Relaxed structures: amorphous Si81Y14Al5 oxynitride with 19% N

A learned potential made each cell by melting and quenching, and DFT then relaxed it at 0 K.

A cell of the glass, with its volume free (Al2N13O53Si31Y5), relaxed in r2SCAN+rVV10:
104
Lattice="11.0461 0 0 0 11.0461 0 0 0 11.0461" pbc="T T T"
Si 7.326 4.315 0.216
O 10.991 6.889 0.155
O 3.679 7.566 0.247
O 6.315 10.168 0.429
Si 6.767 8.653 0.721
O 3.291 3.307 0.825
N 3.409 10.171 0.892
O 8.66 0.519 0.971
O 7.277 2.854 0.967
O 9.964 3.155 1.143
O 8.304 8.351 1.103
O 7.151 5.562 1.24
N 2.114 5.685 1.332
Si 3.303 6.903 1.653
Si 3.317 4.546 1.827
O 4.415 1.327 1.934
Si 7.994 1.637 1.895
O 5.969 7.877 1.944
O 1.398 1.365 2.114
Al 2.884 2.17 2.056
N 4.501 5.711 2.053
Y 10.016 9.274 2.057
Si 6.073 6.265 2.236
Si 3.449 9.709 2.545
Si 9.914 3.443 2.723
O 6.761 1.045 2.774
N 3.015 8.073 2.829
O 0.407 3.828 3.002
O 9.014 4.734 3.109
Si 5.271 0.678 3.172
N 9.097 2.003 3.203
O 0.351 8.176 3.156
O 4.941 10.125 3.164
Si 1.228 0.586 3.506
N 3.029 3.578 3.492
O 2.417 10.547 3.514
O 10.815 10.95 3.544
O 8.539 10.216 3.617
O 6.645 6.013 3.711
Si 1.669 7.716 3.906
Si 1.476 4.422 4.031
Si 9.36 0.526 4.087
Si 8.192 5.639 4.184
N 1.664 6.071 4.426
O 8.817 7.094 4.372
N 4.668 1.296 4.638
O 1.234 1.578 4.764
Si 4.089 2.917 4.947
Y 7.663 8.76 4.969
O 5.362 3.871 5.253
O 1.956 8.509 5.303
O 7.929 4.718 5.48
N 0.847 4.076 5.615
O 9.234 0.734 5.655
O 6.569 10.794 5.781
Si 5.002 0.196 5.981
O 4.151 9.85 6.011
Si 1.397 2.551 6.066
Si 1.155 5.725 6.077
Si 6.718 3.946 6.233
N 3.083 2.661 6.331
O 11 6.708 6.51
Si 2.732 9.209 6.509
Al 7.77 0.878 6.571
O 7.167 2.466 6.612
N 8.874 8.711 6.813
O 1.856 10.468 7.025
O 2.382 5.687 7.14
O 0.687 1.813 7.315
O 4.854 0.992 7.395
O 6.356 4.84 7.523
Si 9.955 7.535 7.473
O 2.94 8.121 7.686
Si 3.801 2.217 7.864
O 6.416 8.622 7.978
Si 1.419 0.577 8.057
Si 7.928 9.338 8.079
O 7.888 11.026 8.098
Si 2.965 6.609 8.341
O 9.141 6.492 8.37
O 10.967 8.331 8.56
O 2.748 1.217 8.78
N 4.362 3.408 8.799
Si 5.328 4.745 8.79
N 4.641 6.432 8.771
O 0.335 10.916 9.04
Si 5.481 7.922 9.133
O 8.541 9.136 9.55
O 2.02 6.295 9.625
O 4.505 9.233 9.612
O 9.834 2.33 9.717
Si 0.414 9.356 9.683
O 1.949 9.081 9.945
Y 9.264 0.278 10.003
O 6.236 4.574 10.148
Y 9 7.025 10.387
O 6.474 7.677 10.433
O 0.437 4.403 10.458
Si 10.102 3.584 10.637
O 8.794 4.643 10.584
Si 3.311 9.019 10.742
Y 4.828 0.46 10.884
Si 1.117 5.826 10.917
O 10.635 9.695 11.022

A cell of the glass, with its volume free (Al2N11O50Si28Y5), relaxed in r2SCAN+rVV10:
96
Lattice="10.968 0 0 0 10.968 0 0 0 10.968" pbc="T T T"
Al 1.332 7.829 0.235
O 3.187 2.809 0.527
O 8.052 1.446 0.754
O 10.855 5.023 0.835
O 5.551 1.854 0.851
Si 6.975 2.66 0.919
O 8.343 7.432 0.87
Si 8.033 10.794 1.007
O 4.22 9.511 1.111
O 2.556 6.986 1.178
O 0.269 8.268 1.568
O 2.089 0.772 1.667
O 6.671 10.344 1.756
Si 2.516 2.257 1.919
O 9.263 10.441 1.98
O 1.266 3.227 2.277
O 7.111 3.5 2.3
Si 0.261 4.435 2.28
Si 5.307 9.718 2.338
Y 9.675 7.085 2.416
Y 1.634 9.853 2.387
Si 2.336 6.549 2.687
O 9.775 4.127 2.915
O 0.876 5.801 2.977
O 3.397 5.405 3.069
N 3.597 2.489 3.245
O 4.529 10.888 3.174
O 5.54 8.435 3.266
O 2.396 7.916 3.634
Si 9.478 10.197 3.573
Si 6.637 3.418 3.869
Si 3.724 4.071 3.924
O 9.219 8.611 3.924
N 0.072 10.607 3.885
Si 4.592 1.291 3.998
N 6.23 1.763 4.125
O 5.309 4.293 4.168
O 8.461 0.192 4.382
Si 9.382 4.413 4.499
O 9.71 5.986 4.561
O 2.495 10.163 4.552
N 7.721 4.199 4.932
Si 7.111 0.645 5.085
O 10.35 3.293 5.229
Si 1.071 10.72 5.181
Y 5.885 7.934 5.321
Si 2.44 8.501 5.26
N 2.818 4.061 5.362
O 6.198 10.335 5.517
O 4.082 1.208 5.612
O 2.073 6.869 5.795
N 1.204 1.296 5.923
Y 10.177 7.686 5.904
O 3.876 8.738 6.033
O 1.035 9.177 6.036
Al 2.78 2.298 6.117
Si 2.93 5.556 6.202
O 4.564 6.103 6.28
O 7.433 1.52 6.408
Si 10.952 2.343 6.395
Si 7.419 4.925 6.612
N 7.497 6.604 6.566
O 8.797 8.909 6.916
Y 4.747 10.402 7.125
O 10.557 6.09 7.248
O 9.846 1.605 7.338
N 8.689 3.972 7.33
Si 8.368 2.268 7.471
O 0.511 3.627 7.493
Si 7.737 7.956 7.647
N 6.105 4.415 7.798
Si 4.726 5.476 7.846
N 6.162 8.704 7.769
O 2.722 2.413 7.892
Si 10.097 4.735 7.861
N 3.029 5.07 7.852
Si 2.063 3.782 8.384
O 7.438 2.129 8.788
O 4.899 6.58 9.001
Si 6.399 3.342 9.158
O 8.258 7.598 9.164
Si 5.373 8.121 9.153
O 4.094 9.173 9.299
O 4.905 2.732 9.441
O 10.034 4.726 9.46
O 1.516 4.119 9.858
O 0.773 6.734 10.008
O 3.838 0.495 10.255
Si 0.367 5.22 10.276
O 6.174 8.236 10.543
Si 7.817 8.255 10.593
O 8.2 9.868 10.648
O 6.957 3.752 10.652
Si 3.524 9.919 10.673
Si 4.338 1.964 10.756
O 2 9.434 10.85

A cell of the glass, with its volume free (AlN12O51Si30Y5), relaxed in r2SCAN+rVV10:
99
Lattice="10.9043 0 0 0 10.9043 0 0 0 10.9043" pbc="T T T"
Si 0.808 5.02 0.146
N 10.76 9.047 0.167
O 8.323 10.463 0.201
O 3.955 4.43 0.333
O 3.966 7.916 0.342
Si 6.768 0.096 0.363
O 8.499 5.239 0.413
N 6.275 6.75 0.457
O 5.918 9.634 0.5
Si 9.088 9.075 0.56
Si 1.168 10.108 0.6
Si 5.442 8.155 0.975
O 6.318 3.827 1.074
Al 5.457 5.25 1.097
O 1.952 5.792 1.095
O 0.782 0.581 1.299
Si 7.384 2.712 1.39
N 10.849 4.272 1.454
N 6.605 1.208 1.646
Si 3.051 4.78 1.733
Si 9.252 4.764 1.747
O 1.955 9.249 1.747
O 8.815 8.658 2.11
O 3.927 0.701 2.477
N 8.506 3.388 2.524
N 4.324 5.547 2.549
O 5.323 8.085 2.593
N 2.399 3.5 2.651
O 9.287 6.059 2.697
Si 5.387 1.188 2.91
Si 0.782 3.9 2.926
Y 1.937 0.951 3.035
Si 9.448 7.589 3.164
Si 1.635 8.621 3.203
O 0.12 7.951 3.346
Si 4.362 7.047 3.413
O 0.001 2.531 3.538
O 5.36 2.657 3.608
N 2.869 7.659 3.783
Si 9.244 2.619 3.863
O 6.04 0.161 3.994
O 0.778 5.055 4.104
O 8.52 1.225 4.187
O 1.617 9.909 4.27
Y 4.024 3.973 4.484
O 8.499 7.559 4.489
O 5.176 6.52 4.78
Si 7.214 0.597 5.001
O 9.274 3.511 5.233
Si 0.709 5.62 5.645
O 7.796 10.085 5.557
Y 2.655 8.589 5.836
O 10.128 6.192 5.926
Si 8.634 6.752 5.894
O 3.186 2.606 5.999
O 6.71 1.522 6.2
Si 5.748 5.982 6.22
O 1.852 6.571 6.172
O 4.573 9.447 6.203
O 5.062 4.537 6.411
N 7.436 5.593 6.39
O 0.653 4.221 6.543
Si 10.101 3.42 6.625
O 8.512 7.929 6.996
Si 8.015 9.429 6.972
N 10.695 1.927 7.088
Y 5.002 2.307 7.224
O 5.442 7.187 7.278
O 9.529 10.211 7.386
Si 5.221 8.794 7.506
O 1.553 9.755 7.669
Y 1.922 2.663 7.815
O 9.23 4.147 7.796
Si 7.742 4.766 7.919
O 6.681 9.501 7.906
Si 9.839 0.934 8.04
O 3.311 0.778 8.192
Si 0.026 9.668 8.255
O 8.416 1.354 8.52
O 6.863 3.414 8.529
O 10.575 8.163 8.609
O 3.854 3.48 8.707
N 3.948 8.893 8.698
Si 2.86 10.261 8.762
O 10.807 0.161 9.12
O 7.581 5.889 9.054
O 3.758 6.088 9.284
Si 7.437 2.168 9.488
Si 3.246 4.574 9.705
N 1.603 4.201 9.811
Si 3.435 7.603 9.763
O 1.839 7.711 9.816
O 6.346 1.008 9.903
Si 0.266 7.702 10.074
O 2.193 10.318 10.234
O 10.742 6.225 10.493
O 8.531 7.87 10.509
Si 7.727 6.454 10.569
O 8.207 2.551 10.843

A cell of the glass, with its volume free (Al2N12O52Si29Y6), relaxed in r2SCAN+rVV10:
101
Lattice="10.7748 0 0 0 10.7748 0 0 0 10.7748" pbc="T T T"
Si 6.937 0.49 0.038
Si 8.455 2.414 0.092
Y 4.813 8.944 0.126
O 1.852 9.546 0.452
O 8.249 8.152 0.619
O 3.386 7.573 0.784
Si 9.8 7.598 0.767
N 3.866 4.995 0.903
O 8.24 0.97 0.974
Si 2.638 6.18 0.98
O 5.779 0.165 1.114
Si 3.428 3.333 1.102
O 9.823 6.038 1.152
O 8.133 3.493 1.294
O 4.683 2.339 1.533
Al 8.54 5.096 1.843
O 7.149 6.072 1.76
Si 7.332 7.636 1.851
O 3.718 10.41 1.939
O 1.144 0.572 1.953
O 10.402 8.503 1.997
Si 2.132 10.043 1.998
O 5.863 8.271 2.161
Si 4.783 0.916 2.406
O 2.462 3.42 2.446
O 1.779 6.359 2.37
O 10.313 2.53 2.863
O 9.468 0.006 2.97
Si 0.033 1.037 3.032
Y 8.019 2.096 3.19
O 8.133 8.274 3.182
Si 9.5 9.133 3.188
N 1.865 9.087 3.453
O 6.087 0.824 3.584
O 8.72 4.965 3.624
Si 2.311 7.386 3.597
O 3.926 7.413 3.599
O 3.734 1.421 3.673
Si 5.459 7.835 3.769
Si 3.26 2.975 3.855
O 4.567 3.989 3.866
Y 0.709 4.598 3.936
N 6.2 6.381 4.302
O 0.736 0.554 4.452
O 10.225 8.98 4.621
O 5.771 9.076 4.714
Si 7.677 5.57 4.758
Si 0.912 9.696 4.772
Si 5.222 5.047 4.89
N 1.71 6.563 4.899
O 9.035 1.908 5.002
N 2.144 3.308 4.996
Al 5.845 10.745 5.22
N 6.716 4.239 5.391
O 10.649 4.26 5.912
O 8.554 6.371 5.903
O 4.115 5.519 5.979
Si 2.717 6.395 6.229
O 7.329 0.364 6.251
Y 1.013 2.078 6.269
O 1.197 9.804 6.369
Si 8.617 1.453 6.472
O 3.387 7.866 6.674
N 4.655 10.511 6.653
Si 6.894 3.84 7.031
O 8.16 2.833 7.248
N 9.865 0.701 7.331
Si 4.407 8.919 7.311
Si 0.358 4.751 7.369
N 1.694 5.813 7.501
Si 8.554 6.158 7.529
O 9.759 8.805 7.51
Si 10.744 10.044 7.484
O 5.639 2.979 7.589
O 5.811 8.092 7.69
O 2.459 1.17 7.809
N 7.066 5.325 7.89
Y 7.813 9.571 7.884
Si 3.88 0.451 8.029
O 0.768 3.366 8.109
O 9.888 5.521 8.115
O 8.011 7.414 8.483
Si 6.449 6.789 8.636
O 3.898 9.663 8.774
O 3.739 5.727 9.041
Si 2.22 6.276 9.043
O 0.74 10.189 8.984
O 2.091 7.907 9.084
O 4.68 1.294 9.184
Si 5.68 2.579 9.177
Y 1.026 1.859 9.61
O 6.894 9.972 9.847
N 7.089 1.953 9.899
Si 1.154 8.901 9.915
O 5.42 3.947 9.969
N 5.772 6.797 10.144
O 10.587 8.078 10.245
O 9.9 2.519 10.29
Si 4.786 5.411 10.282
O 1.595 5.845 10.504
O 2.597 2.679 10.69

A cell of the glass, with its volume free (Al2N13O53Si31Y5), relaxed in r2SCAN+rVV10:
104
Lattice="11.1286 0 0 0 11.1286 0 0 0 11.1286" pbc="T T T"
Si 6.088 1.346 0.048
O 10.005 8.918 0.08
Y 2.723 8.905 0.158
O 7.447 9.843 0.184
O 2.161 10.914 0.312
O 5.198 2.649 0.424
N 6.91 6.65 0.396
O 7.427 4.044 0.498
O 1.987 5.019 0.508
O 5.099 8.671 0.45
O 5.283 0.061 0.663
O 9.419 5.621 0.725
N 1.1 7.519 1.048
O 7.417 1.507 1.058
Si 6.122 9.859 1.072
O 2.763 2.214 1.205
Si 10.84 8.38 1.351
Si 7.776 2.968 1.619
Si 4.18 2.763 1.685
Si 1.494 6.019 1.706
O 9.457 3.151 1.835
Si 9.889 4.78 2.039
Y 10.577 0.946 2.061
O 0.137 9.86 2.14
O 4.171 4.206 2.349
O 0.279 5.119 2.365
Y 7.124 7.299 2.604
N 6.398 9.502 2.694
O 4.779 1.719 2.801
O 2.628 6.21 2.838
N 9.95 7.894 2.839
O 5.289 6.503 3.013
N 7.091 3.191 3.171
Si 4.038 5.539 3.316
O 0.789 1.901 3.36
N 8.946 5.289 3.387
Si 10.357 9.484 3.521
N 9.438 10.869 3.649
Si 5.936 2.122 3.82
Si 9.556 6.766 4.156
Si 6.109 10.134 4.196
O 2.77 0.3 4.252
O 6.648 0.672 4.263
Si 8.014 4.136 4.312
Si 1.584 1.376 4.622
N 8.192 7.509 4.715
O 4.618 9.737 4.728
O 0.21 9.117 4.777
O 4.01 5.176 4.873
Al 8.35 0.053 5.017
O 8.954 2.94 4.952
O 5.251 2.68 5.175
O 7.133 4.81 5.423
O 10.561 6.387 5.366
Si 3.479 10.6 5.454
O 0.586 0.476 5.569
N 7.129 9.847 5.601
N 2.394 2.47 5.69
Si 7.236 8.157 5.824
Si 0.715 10.05 5.997
Si 4.029 2.239 6.203
O 1.343 4.932 6.347
O 2.321 9.79 6.268
O 4.295 0.584 6.391
Si 9.398 2.498 6.447
Y 5.328 5.122 6.448
N 8.868 0.851 6.627
O 10.972 2.813 6.571
Si 1.358 3.365 6.731
Si 0.221 6.029 6.733
N 6.175 7.336 6.731
O 10.757 9.905 7.201
O 0.992 7.354 7.273
O 3.697 7.332 7.506
N 4.441 3.073 7.58
O 8.637 3.418 7.56
Y 6.443 0.126 7.839
Si 9.767 11.05 7.797
O 10.388 5.371 7.895
Si 5.16 8.016 7.889
O 5.232 9.603 8.083
O 1.819 3.214 8.28
Si 2.257 7.464 8.305
O 10.706 0.961 8.626
Si 9.379 4.352 8.672
O 8.667 10.359 8.794
Si 3.352 3.005 8.857
O 2.118 6.122 9.227
O 5.613 7.298 9.276
O 2.309 8.739 9.252
O 8.303 5.263 9.472
O 6.468 1.19 9.644
O 9.997 3.259 9.745
O 3.18 1.638 9.755
O 3.757 4.215 9.866
Si 10.524 1.742 10.03
Si 2.947 5.465 10.438
Al 8.955 10.166 10.577
O 0.733 1.91 10.924
Si 5.499 7.208 10.868
O 9.675 0.681 10.975
Si 2.271 1.324 11.075
Si 7.973 5.468 11.052
O 3.979 6.569 11.091

A cell of the glass, with its volume free (Al2N11O50Si28Y5), relaxed in r2SCAN+rVV10:
96
Lattice="10.7841 0 0 0 10.7841 0 0 0 10.7841" pbc="T T T"
Si 3.539 4.532 0.105
Si 9.533 2.139 0.241
Si 6.392 5.768 0.167
O 8.129 2.912 0.312
O 6.875 7.289 0.315
O 4.048 8.22 0.288
O 4.802 5.474 0.379
O 0.017 3.156 0.455
N 6.039 0.074 0.58
O 0.967 10.387 0.67
O 9.384 8.858 0.993
O 3.135 3.498 1.226
N 9.58 0.918 1.389
O 5.732 2.735 1.366
O 7.21 4.991 1.426
Si 10.279 10.08 1.417
Si 5.246 1.207 1.462
Y 1.943 1.775 1.494
Si 7.215 3.378 1.54
Y 5.566 8.679 1.539
Y 8.474 7.247 2.128
N 3.98 0.802 2.449
O 6.029 6.903 2.748
O 7.801 2.797 2.912
O 10.603 10.257 3.023
Si 10.041 1.054 3.063
N 0.535 2.129 3.278
O 3.592 6.665 3.64
O 10.006 7.427 3.554
O 5.306 9.565 3.754
Si 4.613 0.277 3.945
Si 5.175 6.454 4.032
N 7.794 8.619 4.01
O 6.033 1.177 4.148
Si 7.493 1.944 4.282
N 8.942 1.026 4.421
O 1.952 8.72 4.429
O 5.54 4.931 4.508
Si 2.359 7.099 4.638
Si 9.244 8.184 4.745
O 1.156 6.068 4.774
Si 6.377 8.831 4.848
Si 1.037 2.151 4.873
O 2.596 2.624 4.968
O 3.466 0.032 5.091
O 5.632 7.443 5.252
O 7.335 3.112 5.389
Si 2.061 9.986 5.476
N 0.835 0.515 5.601
Si 9.861 0.237 5.683
O 9.765 9.432 5.697
Si 6.034 4.029 5.757
O 0.247 3.027 6.002
O 9.207 7.059 5.982
O 4.885 2.948 6.102
O 3.135 7.09 6.075
O 6.383 9.784 6.205
Si 3.317 3.098 6.327
Y 0.016 5.205 6.359
O 2.787 4.504 6.87
O 2.091 9.249 6.953
O 9.344 0.995 7.058
O 6.337 4.858 7.087
Si 2.439 7.688 7.377
O 2.987 2.008 7.565
Si 8.694 7.086 7.572
O 7.361 8.007 7.75
N 8.851 5.428 7.838
Si 6.651 9.465 7.796
Y 0.682 1.726 8.038
N 1.239 6.572 7.972
O 7.7 2.898 8.18
Si 7.499 4.544 8.209
Si 8.355 1.431 8.299
Al 2.268 5.005 8.465
O 3.565 7.606 8.542
O 9.745 7.908 8.503
N 7.287 0.167 8.584
O 0.802 3.946 8.65
O 0.475 10.582 8.82
N 5.385 9.504 8.953
Si 3.525 2.172 9.129
O 3.77 3.812 9.344
Si 0.181 7.171 9.262
O 4.943 1.482 9.396
O 9.543 1.672 9.452
O 6.803 4.971 9.62
Si 3.983 8.772 9.581
O 2.918 10.009 9.632
Si 5.926 0.18 9.672
Si 1.329 9.851 9.917
O 2.242 1.759 9.99
O 1.052 8.266 10.053
Al 0.487 4.554 10.295
O 2.184 5.297 10.349
O 10.426 6.05 10.321
